Relaxed surfaces of Ta5Au3Cu (I4mm)

Miller indices refer to the conventional cell with roughly a = 3.3 Å, c = 27.4 Å. A slab's termination, or an adsorbate's site, needn't be the most stable one. Unless it was free, the lattice is the bulk crystal's, which may come from another functional.

A (001) slab (3 Au, 1 Cu and 5 Ta atoms), relaxed in r2SCAN with the first 3 atoms held:
9
Lattice="3.3599 0 0 0 3.3599 0 0 0 26.8952" pbc="T T F"
Ta 1.68 1.68 12.089
Au 0 0 13.646
Cu 1.68 1.68 15.017
Au 0 0 7.462
Ta 1.68 1.68 9.006
Ta 0 0 10.536
Ta 0 0 16.419
Ta 1.68 1.68 17.904
Au 0 0 19.452
